Relaxed surfaces of CaFeO3 (Pnma)

Miller indices refer to the conventional cell with roughly a = 5.4 Å, b = 7.5 Å, c = 5.3 Å. A slab's termination, or an adsorbate's site, needn't be the most stable one. Unless it was free, the lattice is the bulk crystal's, which may come from another functional.

A (121) slab with H added as an adsorbate (16 Ca, 16 Fe, 1 H and 48 O atoms, net moment 58.4 μB), relaxed in RPBE with the first 40 atoms held:
81
Lattice="7.6172 0 0 -0.0599 10.7596 0 0 0 25.4955" pbc="T T F"
O 3.694 1.633 6.438
O 7.443 9.28 6.444
O 7.499 3.871 6.455
O 3.903 6.987 6.455
O 1.897 5.404 7.066
Ca 1.882 2.864 7.349
O 5.804 0.41 7.416
Ca 5.621 2.802 7.416
O 1.904 10.539 7.387
Fe 3.807 0.237 7.475
Fe 0.043 5.256 7.502
Fe 3.757 5.61 7.506
Ca 2.014 8.131 7.485
Fe 7.552 10.627 7.498
Ca 5.773 7.985 7.568
O 5.728 5.447 7.65
O 3.639 3.944 8.442
O 0.182 6.979 8.437
O 4.029 9.339 8.414
O 0.345 1.553 8.556
O 3.655 1.209 9.113
O 0.266 4.243 9.117
O 3.507 6.643 9.058
O 7.362 9.611 9.114
O 5.765 2.697 9.785
Ca 5.631 0.136 9.998
Ca 1.785 0.096 10.061
Fe 0.035 2.651 10.149
O 5.711 7.712 10.108
Fe -0.014 8.023 10.14
O 1.889 8.443 10.148
Fe 3.854 2.729 10.206
Ca 5.906 5.303 10.183
Fe 3.788 8.126 10.175
Ca 2.05 5.255 10.292
O 1.937 2.708 10.515
O 7.421 1.105 11.225
O 4.051 4.301 11.24
O 0.254 6.494 11.203
O 4.1 9.608 11.302
O 7.344 3.804 11.703
O 4.097 1.55 11.768
O 3.584 6.906 11.823
O 7.402 9.099 11.76
O 1.9 10.701 12.481
Ca 1.78 8.143 12.698
Fe 3.863 0.001 12.847
Fe 0.052 5.283 12.824
Ca 5.53 8.119 12.809
Fe -0.015 10.691 12.775
Ca 2.11 2.547 12.931
O 1.93 4.956 12.867
Fe 3.859 5.378 12.85
O 5.77 5.719 12.92
Ca 5.878 2.514 13.01
O 5.694 10.704 13.213
O 0.243 1.433 13.889
O 4.094 3.832 13.907
O 3.568 9.165 13.909
O 0.366 6.716 14.033
O 3.569 1.108 14.429
O 0.218 9.475 14.506
O 7.426 4.04 14.612
O 3.656 6.499 14.671
Ca 5.674 5.417 15.42
O 5.796 7.99 15.425
Fe 0.075 2.404 15.541
Fe 3.895 2.782 15.524
Ca 1.84 5.233 15.481
Fe 0.092 7.905 15.464
Fe 3.772 8.182 15.532
O 5.696 2.246 15.61
O 1.946 2.832 15.641
Ca 5.797 10.636 15.581
Ca 1.959 10.602 15.651
O 1.858 8.089 16.033
O 0.177 0.99 16.57
O 4.007 4.137 16.576
O 3.946 9.586 16.568
O 7.563 6.254 16.699
H 0.002 6.532 17.626

A (121) slab with CO added as an adsorbate (1 C, 16 Ca, 16 Fe and 49 O atoms, net moment 58.7 μB), relaxed in RPBE with the first 40 atoms held:
82
Lattice="7.6172 0 0 -0.0599 10.7596 0 0 0 25.4955" pbc="T T F"
O 3.694 1.633 6.438
O 7.443 9.28 6.444
O 7.499 3.871 6.455
O 3.903 6.987 6.455
O 1.897 5.404 7.066
Ca 1.882 2.864 7.349
O 5.804 0.41 7.416
Ca 5.621 2.802 7.416
O 1.904 10.539 7.387
Fe 3.807 0.237 7.475
Fe 0.043 5.256 7.502
Fe 3.757 5.61 7.506
Ca 2.014 8.131 7.485
Fe 7.552 10.627 7.498
Ca 5.773 7.985 7.568
O 5.728 5.447 7.65
O 3.639 3.944 8.442
O 0.182 6.979 8.437
O 4.029 9.339 8.414
O 0.345 1.553 8.556
O 3.655 1.209 9.113
O 0.266 4.243 9.117
O 3.507 6.643 9.058
O 7.362 9.611 9.114
O 5.765 2.697 9.785
Ca 5.631 0.136 9.998
Ca 1.785 0.096 10.061
Fe 0.035 2.651 10.149
O 5.711 7.712 10.108
Fe -0.014 8.023 10.14
O 1.889 8.443 10.148
Fe 3.854 2.729 10.206
Ca 5.906 5.303 10.183
Fe 3.788 8.126 10.175
Ca 2.05 5.255 10.292
O 1.937 2.708 10.515
O 7.421 1.105 11.225
O 4.051 4.301 11.24
O 0.254 6.494 11.203
O 4.1 9.608 11.302
O 4.113 1.541 11.76
O 7.314 3.814 11.754
O 3.581 6.886 11.838
O 7.407 9.117 11.783
O 1.9 10.735 12.499
Ca 1.797 8.204 12.625
Fe 0.053 5.351 12.785
Ca 5.512 8.122 12.759
Fe -0.003 10.74 12.806
Fe 3.881 0.003 12.865
Ca 2.111 2.523 12.903
O 1.881 4.911 12.924
Fe 3.851 5.367 12.859
Ca 5.84 2.486 13.03
O 5.807 5.727 13.007
O 5.736 10.672 13.266
O 0.233 1.542 13.944
O 3.593 9.107 13.934
O 4.073 3.855 13.957
O 0.424 6.732 14.071
O 3.621 1.12 14.409
O 0.376 9.57 14.555
O 3.656 6.545 14.727
O 7.462 4.161 15.246
Fe 0.188 7.979 15.387
Ca 1.956 5.134 15.479
Ca 5.597 5.469 15.463
Fe 3.435 8.188 15.536
Fe 3.888 2.761 15.582
Ca 1.978 0.161 15.729
O 5.665 2.199 15.656
Fe -0.011 2.407 15.716
O 6.073 7.937 15.66
Ca 5.728 10.564 15.654
O 1.996 2.649 15.789
O 1.747 7.67 16.292
O 3.72 9.587 16.548
O 3.992 4.152 16.613
O 0.043 0.936 16.689
O 6.272 5.51 18.329
C 5.703 4.951 19.197
O 5.154 4.408 20.076

A (121) slab with CO added as an adsorbate (1 C, 16 Ca, 16 Fe and 49 O atoms, net moment 60.6 μB), relaxed in RPBE with the first 40 atoms held:
82
Lattice="7.6172 0 0 -0.0599 10.7596 0 0 0 25.4955" pbc="T T F"
O 3.694 1.633 6.438
O 7.443 9.28 6.444
O 7.499 3.871 6.455
O 3.903 6.987 6.455
O 1.897 5.404 7.066
Ca 1.882 2.864 7.349
O 5.804 0.41 7.416
Ca 5.621 2.802 7.416
O 1.904 10.539 7.387
Fe 3.807 0.237 7.475
Fe 0.043 5.256 7.502
Fe 3.757 5.61 7.506
Ca 2.014 8.131 7.485
Fe 7.552 10.627 7.498
Ca 5.773 7.985 7.568
O 5.728 5.447 7.65
O 3.639 3.944 8.442
O 0.182 6.979 8.437
O 4.029 9.339 8.414
O 0.345 1.553 8.556
O 3.655 1.209 9.113
O 0.266 4.243 9.117
O 3.507 6.643 9.058
O 7.362 9.611 9.114
O 5.765 2.697 9.785
Ca 5.631 0.136 9.998
Ca 1.785 0.096 10.061
Fe 0.035 2.651 10.149
O 5.711 7.712 10.108
Fe -0.014 8.023 10.14
O 1.889 8.443 10.148
Fe 3.854 2.729 10.206
Ca 5.906 5.303 10.183
Fe 3.788 8.126 10.175
Ca 2.05 5.255 10.292
O 1.937 2.708 10.515
O 7.421 1.105 11.225
O 4.051 4.301 11.24
O 0.254 6.494 11.203
O 4.1 9.608 11.302
O 4.114 1.564 11.798
O 7.348 3.82 11.752
O 7.414 9.116 11.836
O 3.573 6.918 11.87
O 1.853 10.692 12.522
Ca 1.811 8.192 12.673
Ca 5.517 8.165 12.741
Fe 3.863 5.354 12.826
Fe -0.011 10.757 12.753
Fe 3.869 0.032 12.911
Fe 0.034 5.314 12.899
Ca 2.087 2.568 12.96
O 1.981 5.007 12.967
Ca 5.875 2.53 13.088
O 5.699 5.825 13.076
O 5.8 10.641 13.346
O 0.273 1.391 13.996
O 4.109 3.936 14.019
O 3.554 9.12 13.991
O 0.469 6.908 14.104
O 3.574 1.216 14.464
O 7.405 4.108 14.66
O 3.464 6.706 15.46
O 5.786 8.102 15.466
O 0.56 9.376 15.481
O 5.712 2.267 15.615
Fe 0.02 2.501 15.636
Fe 3.899 2.789 15.584
Ca 1.798 5.162 15.605
Ca 5.571 5.419 15.573
Fe -0.025 7.729 15.635
Fe 3.955 8.38 15.617
O 1.925 2.82 15.739
Ca 6.015 10.659 15.739
Ca 2.072 0.264 15.991
O 4.025 4.078 16.712
O -0.01 6.339 16.673
O 3.934 9.788 16.654
O 0.108 1.202 16.799
O 2.609 0.608 18.999
C 3.436 0.141 19.694
O 4.193 10.443 20.398

A (121) slab with CO added as an adsorbate (1 C, 16 Ca, 16 Fe and 49 O atoms, net moment 57 μB), relaxed in RPBE with the first 40 atoms held:
82
Lattice="7.6172 0 0 -0.0599 10.7596 0 0 0 25.4955" pbc="T T F"
O 3.694 1.633 6.438
O 7.443 9.28 6.444
O 7.499 3.871 6.455
O 3.903 6.987 6.455
O 1.897 5.404 7.066
Ca 1.882 2.864 7.349
O 5.804 0.41 7.416
Ca 5.621 2.802 7.416
O 1.904 10.539 7.387
Fe 3.807 0.237 7.475
Fe 0.043 5.256 7.502
Fe 3.757 5.61 7.506
Ca 2.014 8.131 7.485
Fe 7.552 10.627 7.498
Ca 5.773 7.985 7.568
O 5.728 5.447 7.65
O 3.639 3.944 8.442
O 0.182 6.979 8.437
O 4.029 9.339 8.414
O 0.345 1.553 8.556
O 3.655 1.209 9.113
O 0.266 4.243 9.117
O 3.507 6.643 9.058
O 7.362 9.611 9.114
O 5.765 2.697 9.785
Ca 5.631 0.136 9.998
Ca 1.785 0.096 10.061
Fe 0.035 2.651 10.149
O 5.711 7.712 10.108
Fe -0.014 8.023 10.14
O 1.889 8.443 10.148
Fe 3.854 2.729 10.206
Ca 5.906 5.303 10.183
Fe 3.788 8.126 10.175
Ca 2.05 5.255 10.292
O 1.937 2.708 10.515
O 7.421 1.105 11.225
O 4.051 4.301 11.24
O 0.254 6.494 11.203
O 4.1 9.608 11.302
O 7.349 3.795 11.703
O 7.413 9.103 11.742
O 4.1 1.545 11.761
O 3.578 6.902 11.796
O 1.891 10.693 12.482
Ca 1.779 8.154 12.7
Fe 0.054 5.292 12.795
Ca 5.552 8.114 12.794
Fe -0.013 10.694 12.84
Fe 3.857 0.001 12.851
O 1.946 4.94 12.856
Fe 3.855 5.376 12.853
O 5.751 5.7 12.886
Ca 2.091 2.535 12.967
Ca 5.903 2.482 13.038
O 5.702 10.684 13.199
O 4.121 3.803 13.89
O 0.338 6.735 13.947
O 3.573 9.146 13.869
O 0.247 1.449 13.974
O 3.565 1.046 14.367
O 3.651 6.423 14.558
O 0.215 9.435 14.553
O 7.427 4.019 14.657
O 5.732 7.958 15.348
Ca 5.697 5.458 15.396
O 5.645 2.122 15.539
Fe 3.909 2.803 15.516
Ca 1.828 5.243 15.486
Fe 0.102 7.784 15.502
Fe 3.79 8.147 15.484
O 2.049 2.802 15.584
Ca 5.847 10.542 15.568
Ca 1.954 10.573 15.612
Fe 0.024 2.431 15.664
O 1.945 7.986 15.941
O 3.942 9.535 16.526
O 0.187 0.925 16.587
O 4.092 4.142 16.564
O 7.566 6.405 16.551
C 7.471 3.153 17.431
O 7.374 3.39 18.547

A (121) slab (16 Ca, 16 Fe and 48 O atoms, net moment 57.8 μB), relaxed in RPBE with the first 40 atoms held:
80
Lattice="7.6172 0 0 -0.0599 10.7596 0 0 0 25.4955" pbc="T T F"
O 3.694 1.633 6.438
O 7.443 9.28 6.444
O 7.499 3.871 6.455
O 3.903 6.987 6.455
O 1.897 5.404 7.066
Ca 1.882 2.864 7.349
O 5.804 0.41 7.416
Ca 5.621 2.802 7.416
O 1.904 10.539 7.387
Fe 3.807 0.237 7.475
Fe 0.043 5.256 7.502
Fe 3.757 5.61 7.506
Ca 2.014 8.131 7.485
Fe 7.552 10.627 7.498
Ca 5.773 7.985 7.568
O 5.728 5.447 7.65
O 3.639 3.944 8.442
O 0.182 6.979 8.437
O 4.029 9.339 8.414
O 0.345 1.553 8.556
O 3.655 1.209 9.113
O 0.266 4.243 9.117
O 3.507 6.643 9.058
O 7.362 9.611 9.114
O 5.765 2.697 9.785
Ca 5.631 0.136 9.998
Ca 1.785 0.096 10.061
Fe 0.035 2.651 10.149
O 5.711 7.712 10.108
Fe -0.014 8.023 10.14
O 1.889 8.443 10.148
Fe 3.854 2.729 10.206
Ca 5.906 5.303 10.183
Fe 3.788 8.126 10.175
Ca 2.05 5.255 10.292
O 1.937 2.708 10.515
O 7.421 1.105 11.225
O 4.051 4.301 11.24
O 0.254 6.494 11.203
O 4.1 9.608 11.302
O 7.355 3.8 11.694
O 4.095 1.546 11.767
O 3.583 6.912 11.795
O 7.404 9.107 11.754
O 1.901 10.7 12.479
Ca 1.787 8.153 12.703
O 1.948 4.963 12.849
Fe 0.051 5.282 12.821
Ca 5.551 8.105 12.812
Fe -0.015 10.679 12.789
Fe 3.803 10.758 12.844
Ca 2.113 2.553 12.933
Fe 3.852 5.386 12.855
O 5.745 5.698 12.888
Ca 5.884 2.513 12.998
O 5.691 10.713 13.209
O 0.245 1.44 13.881
O 4.094 3.801 13.881
O 0.332 6.764 13.936
O 3.573 9.167 13.878
O 3.555 1.1 14.438
O 0.201 9.468 14.546
O 7.424 4.072 14.582
O 3.656 6.434 14.56
O 5.729 7.967 15.343
Ca 5.682 5.428 15.427
Fe 0.091 2.415 15.521
Fe 3.904 2.783 15.497
Ca 1.824 5.279 15.511
Fe 0.08 7.803 15.487
Fe 3.793 8.157 15.491
O 5.711 2.239 15.58
O 1.933 2.872 15.61
Ca 1.956 10.551 15.641
Ca 5.835 10.608 15.577
O 1.939 8.011 15.93
O 7.552 6.426 16.54
O 3.956 9.541 16.538
O 0.204 1.017 16.557
O 4.014 4.131 16.55
